Relaxed crystal structures

Hf35As (P-6m2), no spin, relaxed in r2SCAN:
{"group": "P-6m2", "cell": {"a": 9.556, "c": 10.05}, "sites": [["As", "1a", 0, 0, 0], ["Hf", "1c", "1/3", "2/3", 0], ["Hf", "1e", "2/3", "1/3", 0], ["Hf", "6l", 0.3302, 0.0036, 0], ["Hf", "1b", 0, 0, 0.5], ["Hf", "1d", "1/3", "2/3", 0.5], ["Hf", "1f", "2/3", "1/3", 0.5], ["Hf", "6m", 0.3318, -0.002, 0.5], ["Hf", "6n", 0.1087, 0.8913, 0.2471], ["Hf", "6n", 0.4452, 0.5548, 0.2483], ["Hf", "6n", 0.7765, 0.2235, 0.2522]]}

Hf3ZrN (Cm), relaxed in LDA:
{"group": "Cm", "cell": {"a": 10.147, "b": 6.339, "c": 5.524, "beta": 90.06}, "sites": [["Hf", "2a", 0, 0, 0], ["Hf", "2a", 0.2467, 0, 0.6534], ["Hf", "4b", 0.2482, 0.2431, 0.1687], ["Hf", "4b", 0.4976, 0.2499, 0.4823], ["Zr", "2a", 0.4962, 0, 0.9975], ["Zr", "2a", 0.7487, 0, 0.6694], ["N", "2a", 0.1165, 0, 0.3301], ["N", "2a", 0.3784, 0, 0.3331]]}
